Relaxed structures from a DFT study of one Au atom on free-standing monolayer 1H-WSe2 with O in place of one Se of the upper face

They can include metastable forms and reference structures, such as a clean host or a free molecule. Learned potentials proposed many of the starting structures, and made any amorphous part.

A slab (AuOSe53W27, net moment 1 μB), relaxed in r2SCAN+rVV10:
82
Lattice="14.8463 8.5715 0 -14.8463 8.5715 0 0 0 17" pbc="T T F"
Se -0.001 0 5.909
Se -1.663 2.855 6.108
Se 1.661 2.855 6.108
Se -11.543 8.583 6.108
Se 11.541 8.584 6.108
Se -1.642 14.276 6.108
Se 1.64 14.276 6.109
Se -4.957 2.861 6.159
Se 4.955 2.861 6.158
Se -9.894 5.712 6.151
Se -6.599 5.716 6.175
Se -3.302 5.712 6.168
Se -0.001 5.719 6.151
Se 3.3 5.713 6.168
Se 6.597 5.716 6.175
Se 9.892 5.712 6.151
Se -8.249 8.574 6.168
Se -4.95 8.571 6.182
Se -1.653 8.57 6.175
Se 1.65 8.57 6.175
Se 4.948 8.572 6.182
Se 8.247 8.574 6.168
Se -6.597 11.427 6.175
Se -3.298 11.428 6.169
Se -0.001 11.421 6.159
Se 3.295 11.428 6.168
Se 6.595 11.427 6.175
W -1.562 0.901 7.7
W 1.56 0.901 7.7
W -0.001 15.341 7.7
W -6.598 3.809 7.837
W -3.288 3.787 7.814
W -0.001 3.781 7.783
W 3.287 3.788 7.814
W 6.596 3.809 7.837
W -11.573 6.681 7.783
W -8.261 6.67 7.831
W -4.947 6.661 7.843
W -1.647 6.655 7.832
W 1.645 6.655 7.832
W 4.945 6.661 7.843
W 8.258 6.67 7.832
W 11.571 6.681 7.783
W -9.923 9.525 7.814
W -6.605 9.524 7.842
W -3.297 9.529 7.843
W -0.001 9.525 7.837
W 3.295 9.529 7.843
W 6.603 9.524 7.843
W 9.921 9.525 7.814
W -4.942 12.39 7.832
W -1.638 12.402 7.814
W 1.635 12.402 7.814
W 4.939 12.39 7.832
O -0.001 0 8.749
Se -1.605 2.756 9.437
Se 1.603 2.756 9.437
Se -11.658 8.583 9.437
Se 11.656 8.583 9.437
Se -1.586 14.376 9.437
Se 1.584 14.376 9.437
Se -4.931 2.846 9.489
Se 4.928 2.846 9.489
Se -9.938 5.737 9.48
Se -6.608 5.715 9.502
Se -3.288 5.685 9.495
Se -0.001 5.669 9.48
Se 3.286 5.685 9.495
Se 6.606 5.715 9.502
Se 9.936 5.737 9.48
Se -8.28 8.575 9.495
Se -4.95 8.571 9.507
Se -1.647 8.563 9.502
Se 1.645 8.563 9.502
Se 4.948 8.571 9.507
Se 8.278 8.575 9.495
Se -6.594 11.436 9.502
Se 6.592 11.436 9.502
Se -3.281 11.454 9.495
Se -0.001 11.451 9.489
Se 3.279 11.454 9.495
Au 0.011 0.021 11.091

A slab (AuOSe53W27, net moment 1 μB), relaxed in r2SCAN+rVV10:
82
Lattice="14.8463 8.5715 0 -14.8463 8.5715 0 0 0 17" pbc="T T F"
Se -0.003 0 5.628
Se -1.668 2.841 5.842
Se 1.655 2.847 5.838
Se -11.554 8.583 5.839
Se 11.543 8.58 5.843
Se 1.633 14.278 5.838
Se 4.951 2.858 5.88
Se -6.605 5.711 5.895
Se -3.307 5.704 5.888
Se -0.007 5.714 5.87
Se 3.293 5.707 5.888
Se 6.588 5.712 5.892
Se 9.886 5.706 5.872
Se -8.255 8.572 5.89
Se -4.958 8.565 5.899
Se -1.657 8.566 5.894
Se 1.643 8.568 5.896
Se 4.941 8.569 5.9
Se 8.244 8.573 5.888
Se -6.6 11.426 5.9
Se -3.305 11.425 5.89
Se -0.008 11.418 5.882
Se 3.285 11.428 5.891
Se 6.589 11.425 5.894
Se 9.885 11.426 5.882
Se -1.643 14.278 5.85
Se 4.948 14.28 5.87
W 1.546 0.895 7.437
W 13.292 9.458 7.441
W 0.006 15.362 7.433
W -3.298 3.783 7.539
W -0.006 3.782 7.506
W 3.285 3.785 7.537
W 8.247 6.666 7.546
W 11.553 6.674 7.513
W -9.926 9.525 7.538
W 9.915 9.522 7.541
W -1.646 12.387 7.542
W 1.624 12.398 7.541
W 3.276 15.247 7.506
W 6.591 3.807 7.558
W -1.653 6.65 7.551
W -8.265 6.666 7.551
W -4.952 6.656 7.561
W 1.638 6.652 7.551
W 4.938 6.659 7.56
W -6.609 9.52 7.564
W -3.305 9.521 7.557
W -0.008 9.523 7.559
W 3.288 9.525 7.562
W 6.596 9.521 7.561
W -4.945 12.388 7.561
W 4.934 12.387 7.552
W 8.242 12.376 7.557
O 14.846 8.57 8.469
Se -1.613 2.761 9.161
Se 1.602 2.765 9.161
Se 4.926 2.845 9.213
Se -6.613 5.711 9.222
Se -3.294 5.683 9.216
Se -0.007 5.669 9.202
Se 3.281 5.684 9.215
Se 6.598 5.714 9.221
Se 9.92 5.734 9.21
Se -11.651 8.578 9.16
Se -8.283 8.572 9.217
Se -4.955 8.565 9.226
Se -1.656 8.558 9.22
Se 1.639 8.56 9.222
Se 4.941 8.568 9.226
Se 8.268 8.571 9.215
Se 11.64 8.576 9.169
Se -6.601 11.431 9.227
Se -3.288 11.444 9.224
Se -0.007 11.442 9.22
Se 3.274 11.449 9.216
Se 6.586 11.431 9.222
Se 9.907 11.415 9.214
Se 4.909 14.303 9.203
Se -1.61 14.352 9.157
Se 1.591 14.366 9.162
Au -2.722 13.705 11.372

A slab (AuOSe53W27, net moment 1 μB), relaxed in r2SCAN+rVV10:
82
Lattice="14.8463 8.5715 0 -14.8463 8.5715 0 0 0 17" pbc="T T F"
Se -0.001 0 5.755
Se -4.961 2.863 6
Se -1.662 2.851 5.969
Se 1.66 2.851 5.969
Se 4.959 2.863 6
Se -9.897 5.714 5.996
Se -6.601 5.72 6.019
Se -3.303 5.716 6.012
Se -0.001 5.716 6.004
Se 3.3 5.716 6.012
Se 6.599 5.72 6.019
Se 9.895 5.714 5.996
Se -11.551 8.587 5.964
Se -8.253 8.578 6.014
Se -4.949 8.575 6.026
Se -1.652 8.569 6.025
Se 1.649 8.569 6.025
Se 4.947 8.575 6.026
Se 8.25 8.578 6.013
Se 11.549 8.587 5.964
Se -6.594 11.43 6.019
Se -3.294 11.43 6.016
Se -0.001 11.422 6.008
Se 3.292 11.43 6.016
Se 6.592 11.43 6.019
Se -1.637 14.282 5.966
Se 1.635 14.282 5.967
W 1.548 0.893 7.562
W -0.001 3.782 7.643
W -11.569 6.682 7.633
W 11.567 6.682 7.633
W 13.296 9.465 7.562
W -0.001 15.356 7.564
W -6.602 3.811 7.679
W -3.302 3.794 7.654
W 3.3 3.795 7.654
W 6.599 3.811 7.68
W -8.262 6.672 7.676
W -4.948 6.665 7.686
W -1.647 6.653 7.682
W 1.645 6.653 7.682
W 4.946 6.665 7.686
W 8.26 6.672 7.676
W -9.924 9.531 7.662
W -6.605 9.527 7.686
W -3.298 9.53 7.689
W -0.001 9.527 7.687
W 3.296 9.53 7.689
W 6.603 9.527 7.686
W 9.922 9.531 7.662
W -4.94 12.392 7.677
W -1.635 12.401 7.666
W 1.633 12.401 7.666
W 4.938 12.392 7.677
O -0.001 0 8.594
Se -1.603 2.755 9.296
Se 1.601 2.755 9.296
Se -4.937 2.851 9.334
Se 4.935 2.851 9.334
Se -9.935 5.737 9.328
Se -6.61 5.718 9.345
Se -3.293 5.687 9.341
Se -0.001 5.673 9.337
Se 3.291 5.687 9.341
Se 6.607 5.718 9.345
Se 9.932 5.738 9.327
Se -11.65 8.583 9.289
Se -8.28 8.578 9.339
Se 1.647 8.564 9.35
Se 8.278 8.578 9.339
Se 11.647 8.583 9.289
Se -6.593 11.438 9.346
Se -0.001 11.45 9.341
Se 6.591 11.438 9.346
Se -3.283 11.454 9.343
Se 3.28 11.454 9.343
Se -1.593 14.371 9.288
Se 1.59 14.371 9.288
Se -4.952 8.574 9.352
Se -1.649 8.564 9.35
Se 4.95 8.574 9.352
Au -0.002 1.745 11.245

A slab (AuOSe53W27, net moment 1 μB), relaxed in r2SCAN+rVV10:
82
Lattice="14.8463 8.5715 0 -14.8463 8.5715 0 0 0 17" pbc="T T F"
Au -0.584 13.608 5.701
Se -0.007 0.005 7.7
Se -1.669 2.852 7.914
Se 1.652 2.853 7.913
Se -9.901 5.72 7.945
Se -0.009 5.723 7.945
Se 9.881 5.72 7.944
Se -11.557 8.591 7.915
Se 11.538 8.595 7.914
Se -0.009 11.422 7.947
Se -1.634 14.282 7.928
Se 1.631 14.29 7.907
Se -4.965 2.868 7.953
Se 4.947 2.866 7.953
Se -6.607 5.723 7.969
Se -3.309 5.715 7.962
Se 3.291 5.715 7.963
Se 6.587 5.723 7.968
Se -8.259 8.581 7.963
Se -4.957 8.577 7.974
Se -1.659 8.574 7.97
Se 1.642 8.574 7.969
Se 4.939 8.577 7.973
Se 8.241 8.582 7.964
Se -6.604 11.434 7.969
Se -3.303 11.434 7.956
Se 3.287 11.435 7.958
Se 6.587 11.434 7.967
W 1.54 0.899 9.511
W 13.29 9.468 9.511
W 0 15.362 9.511
W -6.607 3.815 9.631
W -3.3 3.793 9.612
W -0.008 3.791 9.58
W 3.282 3.792 9.612
W 6.588 3.816 9.63
W -11.572 6.685 9.586
W -8.267 6.676 9.626
W -4.954 6.667 9.635
W -1.655 6.659 9.626
W 1.637 6.66 9.626
W 4.936 6.668 9.635
W 8.247 6.675 9.626
W 11.545 6.693 9.588
W -9.928 9.534 9.613
W -6.612 9.529 9.635
W -3.305 9.536 9.634
W -0.007 9.527 9.636
W 3.286 9.535 9.633
W 6.594 9.531 9.635
W 9.911 9.536 9.613
W -4.946 12.398 9.623
W -1.64 12.396 9.609
W 1.623 12.407 9.604
W 4.931 12.397 9.623
O -0.007 0.005 10.544
Se -1.616 2.77 11.233
Se 1.599 2.771 11.234
Se -11.655 8.588 11.236
Se 11.635 8.59 11.239
Se -1.601 14.373 11.228
Se 1.586 14.371 11.236
Se -4.943 2.855 11.287
Se 4.925 2.854 11.287
Se -9.938 5.739 11.278
Se -6.614 5.722 11.295
Se -3.297 5.692 11.29
Se -0.009 5.678 11.277
Se 3.279 5.692 11.29
Se 6.595 5.722 11.296
Se 9.919 5.741 11.28
Se -8.284 8.582 11.29
Se -4.956 8.578 11.299
Se -1.657 8.568 11.296
Se 1.64 8.567 11.297
Se 4.938 8.579 11.299
Se 8.266 8.582 11.289
Se -6.6 11.442 11.293
Se 6.582 11.442 11.294
Se -3.289 11.457 11.289
Se -0.006 11.452 11.286
Se 3.27 11.46 11.284

A slab (AuOSe53W27, net moment 1 μB), relaxed in r2SCAN+rVV10:
82
Lattice="14.8463 8.5715 0 -14.8463 8.5715 0 0 0 17" pbc="T T F"
Au -0.852 2.497 5.648
Se 0.011 17.106 7.752
Se -1.642 2.813 7.999
Se 1.672 2.819 7.961
Se -6.59 5.687 8.021
Se -3.295 5.684 8.013
Se 0.011 5.686 7.993
Se 3.311 5.678 8.016
Se 6.608 5.686 8.02
Se -8.242 8.545 8.013
Se -4.941 8.543 8.025
Se -1.642 8.538 8.021
Se 1.661 8.539 8.02
Se 4.959 8.54 8.025
Se 8.262 8.545 8.015
Se -11.54 8.555 7.963
Se 11.562 8.554 7.962
Se -9.882 11.402 8.005
Se -6.587 11.398 8.02
Se -3.285 11.399 8.014
Se 0.009 11.39 8.005
Se 3.304 11.398 8.014
Se 6.604 11.397 8.019
Se 9.896 11.403 8.004
Se -1.625 14.25 7.967
Se 1.645 14.249 7.965
Se -4.942 14.253 7.995
Se 4.961 14.253 7.995
W 0.021 3.759 9.637
W -13.289 9.435 9.56
W 13.312 9.421 9.567
W -3.269 15.22 9.632
W 3.288 15.218 9.631
W 0.013 15.321 9.568
W -3.298 3.768 9.671
W 3.302 3.755 9.667
W -8.252 6.64 9.676
W -4.938 6.635 9.687
W -1.637 6.621 9.677
W 1.654 6.625 9.677
W 4.956 6.632 9.687
W 8.27 6.638 9.676
W -9.912 9.498 9.663
W -6.596 9.494 9.687
W -3.288 9.498 9.687
W 0.01 9.494 9.682
W 3.306 9.498 9.687
W 6.613 9.494 9.686
W 9.935 9.499 9.662
W 8.255 12.349 9.682
W -8.24 12.351 9.683
W -4.931 12.359 9.677
W -1.625 12.367 9.664
W 1.644 12.368 9.664
W 4.949 12.359 9.676
O 0.013 17.108 10.601
Se -1.6 2.737 11.282
Se 1.62 2.733 11.291
Se 0.011 5.646 11.331
Se -6.599 5.686 11.346
Se -3.282 5.662 11.346
Se 3.298 5.657 11.341
Se 6.617 5.686 11.347
Se -11.639 8.55 11.284
Se -8.269 8.545 11.341
Se -1.637 8.532 11.345
Se 1.657 8.533 11.347
Se 8.288 8.545 11.339
Se 11.655 8.547 11.289
Se -9.902 11.388 11.339
Se -6.584 11.405 11.347
Se -3.272 11.421 11.342
Se 0.009 11.415 11.338
Se 3.291 11.421 11.341
Se 6.6 11.404 11.347
Se 9.917 11.39 11.342
Se -4.904 14.275 11.327
Se -1.583 14.335 11.287
Se 1.605 14.335 11.289
Se 4.922 14.276 11.327
Se -4.941 8.543 11.352
Se 4.959 8.541 11.351

A slab (AuOSe53W27, net moment 1 μB), relaxed in r2SCAN+rVV10:
82
Lattice="14.8463 8.5715 0 -14.8463 8.5715 0 0 0 17" pbc="T T F"
Au -0.005 2.181 5.726
Se -0.001 17.132 7.662
Se -1.66 2.845 7.879
Se 1.658 2.845 7.879
Se 4.956 2.86 7.926
Se -6.601 5.714 7.942
Se -3.305 5.708 7.936
Se -0.001 5.715 7.91
Se 3.303 5.708 7.936
Se 6.598 5.714 7.942
Se -11.55 8.58 7.878
Se -8.252 8.572 7.935
Se -4.951 8.569 7.947
Se -1.653 8.566 7.942
Se 1.651 8.566 7.942
Se 4.949 8.569 7.947
Se 8.25 8.572 7.935
Se 11.547 8.58 7.878
Se -6.596 11.425 7.941
Se -3.295 11.425 7.936
Se -0.001 11.416 7.928
Se 3.293 11.425 7.936
Se 6.594 11.425 7.941
Se 9.888 11.431 7.926
Se -4.952 14.28 7.917
Se -1.634 14.275 7.889
Se 1.632 14.275 7.889
Se 4.95 14.28 7.917
W -0.001 3.782 9.546
W -13.301 9.46 9.473
W 13.299 9.46 9.473
W -0.001 15.345 9.494
W -3.301 3.789 9.591
W 3.298 3.789 9.591
W -1.647 6.648 9.596
W 1.645 6.648 9.596
W -8.262 6.666 9.597
W -4.949 6.66 9.609
W 4.946 6.66 9.609
W 8.26 6.667 9.597
W -9.925 9.526 9.581
W -6.606 9.522 9.608
W -3.298 9.525 9.609
W -0.001 9.52 9.604
W 3.296 9.525 9.609
W 6.604 9.522 9.608
W 9.923 9.526 9.581
W -8.248 12.377 9.604
W -4.941 12.386 9.598
W -1.636 12.394 9.587
W 1.634 12.394 9.587
W 4.938 12.386 9.599
W 8.246 12.377 9.604
W -3.278 15.247 9.55
W 3.275 15.247 9.55
O -0.001 17.139 10.512
Se -1.608 2.761 11.201
Se 1.606 2.761 11.201
Se -0.001 5.666 11.246
Se -11.652 8.579 11.202
Se 11.649 8.579 11.202
Se -4.912 14.304 11.247
Se 4.91 14.304 11.247
Se -1.596 14.362 11.212
Se 1.594 14.362 11.212
Se -6.61 5.713 11.268
Se -3.29 5.686 11.265
Se 3.288 5.686 11.265
Se 6.608 5.713 11.268
Se -8.282 8.573 11.26
Se -4.952 8.569 11.274
Se -1.648 8.557 11.267
Se 1.646 8.557 11.267
Se 4.949 8.569 11.274
Se 8.279 8.573 11.26
Se -9.912 11.415 11.261
Se -6.593 11.432 11.269
Se -3.283 11.447 11.264
Se -0.001 11.441 11.261
Se 3.281 11.447 11.264
Se 6.591 11.432 11.269
Se 9.909 11.415 11.261

A slab (AuOSe53W27, net moment 1 μB), relaxed in r2SCAN+rVV10:
82
Lattice="14.8463 8.5715 0 -14.8463 8.5715 0 0 0 17" pbc="T T F"
Se 0.006 17.116 5.629
Se -1.651 2.827 5.844
Se -11.541 8.56 5.839
Se 11.56 8.566 5.843
Se -1.629 14.256 5.839
Se 1.645 14.256 5.84
Se 1.668 2.826 5.851
Se -6.591 5.695 5.895
Se -3.294 5.687 5.889
Se 0.009 5.699 5.873
Se 3.307 5.691 5.89
Se 6.608 5.694 5.894
Se 1.66 8.544 5.9
Se -8.246 8.554 5.892
Se -4.943 8.55 5.9
Se -1.644 8.552 5.893
Se 4.958 8.553 5.899
Se 8.261 8.554 5.889
Se -9.884 11.412 5.882
Se -6.59 11.406 5.896
Se -3.288 11.408 5.888
Se 0.009 11.397 5.88
Se 3.303 11.405 5.89
Se 6.606 11.406 5.895
Se 9.901 11.411 5.882
Se -4.944 14.262 5.87
Se 4.961 14.26 5.871
W -13.293 9.427 7.434
W 13.31 9.445 7.441
W 0.006 15.327 7.437
W -3.28 3.765 7.541
W 0.004 3.771 7.513
W 3.304 3.773 7.543
W -1.641 6.638 7.546
W -9.916 9.508 7.542
W 9.93 9.506 7.539
W -1.627 12.376 7.538
W 1.643 12.375 7.538
W -3.27 15.227 7.506
W 3.288 15.224 7.506
W -8.253 6.647 7.552
W -4.939 6.64 7.561
W 1.654 6.63 7.561
W 4.957 6.644 7.557
W 8.269 6.648 7.551
W -6.597 9.503 7.562
W -3.29 9.508 7.561
W 0.007 9.502 7.559
W 3.305 9.506 7.564
W 6.614 9.503 7.561
W -8.243 12.359 7.559
W -4.933 12.369 7.552
W 4.949 12.366 7.552
W 8.258 12.359 7.558
O 0.01 17.115 8.47
Se -1.599 2.745 9.17
Se 1.62 2.761 9.158
Se -6.599 5.694 9.222
Se -3.28 5.668 9.215
Se 0.003 5.655 9.211
Se 3.3 5.668 9.225
Se 6.615 5.696 9.221
Se -4.942 8.55 9.226
Se -1.641 8.543 9.221
Se 1.655 8.543 9.227
Se -11.637 8.553 9.163
Se -8.27 8.553 9.216
Se 4.959 8.55 9.227
Se 8.286 8.553 9.216
Se 11.657 8.558 9.162
Se -9.905 11.399 9.22
Se -6.585 11.414 9.222
Se -3.274 11.43 9.216
Se 0.007 11.425 9.213
Se 3.29 11.429 9.217
Se 6.602 11.413 9.222
Se 9.922 11.398 9.214
Se -4.905 14.285 9.202
Se -1.585 14.343 9.161
Se 1.6 14.343 9.161
Se 4.922 14.282 9.203
Au 1.623 4.05 11.371

A slab (AuOSe53W27, net moment 1 μB), relaxed in r2SCAN+rVV10:
82
Lattice="14.8463 8.5715 0 -14.8463 8.5715 0 0 0 17" pbc="T T F"
Se 0.408 16.682 6.479
Se -1.867 3.459 6.74
Se 1.756 2.848 6.881
Se -11.33 8.476 6.917
Se 0.008 5.953 6.974
Se -3.363 6.069 6.996
Se 11.364 8.446 6.963
Se 8.056 8.456 6.997
Se 1.826 14.099 6.977
Se -9.773 5.644 7.062
Se -6.546 5.72 7.109
Se 3.287 5.721 7.064
Se 6.535 5.66 7.105
Se 9.807 5.662 7.069
Se 4.913 8.542 7.115
Se -8.177 8.56 7.094
Se 1.667 8.639 7.093
Se -4.961 8.698 7.125
Se -1.643 8.727 7.099
Se -9.876 11.403 7.058
Se -6.613 11.44 7.118
Se 3.376 11.379 7.093
Se 6.652 11.39 7.108
Se 9.957 11.356 7.122
Se -3.297 11.49 7.117
Se 0.028 11.455 7.086
Se -1.624 14.297 7.055
Au -0.531 1.554 7.461
W -0.009 4.005 8.524
W -13.083 9.269 8.464
W -2.907 1.738 8.554
W 0.23 15.207 8.56
W 3.274 3.763 8.676
W -3.298 4.262 8.688
W -11.45 6.617 8.658
W 1.641 6.716 8.723
W -1.653 6.814 8.728
W 9.618 9.257 8.715
W -9.874 9.485 8.714
W 1.723 12.332 8.747
W -3.374 15.169 8.698
W -6.55 3.797 8.761
W 4.905 6.63 8.77
W 8.168 6.629 8.768
W -8.195 6.655 8.762
W -4.958 6.798 8.787
W 3.31 9.52 8.786
W 6.571 9.474 8.78
W -6.608 9.568 8.799
W -3.295 9.616 8.796
W 0.029 9.592 8.773
W -8.286 12.347 8.773
W 5.009 12.342 8.766
W -4.972 12.4 8.787
W -1.605 12.427 8.752
O 0.314 16.866 9.464
Se 1.506 2.669 10.128
Se -1.643 3.081 10.245
Se -4.806 2.782 10.286
Se -0.002 5.749 10.347
Se -11.572 8.521 10.325
Se 11.558 8.548 10.296
Se 1.73 14.289 10.348
Se -1.524 14.445 10.296
Se 4.864 2.812 10.39
Se 3.23 5.637 10.388
Se -9.861 5.7 10.4
Se -6.561 5.706 10.438
Se 6.531 5.662 10.445
Se 9.871 5.725 10.439
Se -8.264 8.564 10.433
Se 1.65 8.579 10.437
Se -1.62 8.668 10.442
Se 6.66 11.408 10.435
Se -3.264 11.524 10.45
Se 0.035 11.49 10.437
Se -3.294 5.945 10.49
Se 4.915 8.528 10.453
Se 8.126 8.477 10.521
Se -4.956 8.676 10.475
Se 3.35 11.423 10.45
Se -6.629 11.456 10.465
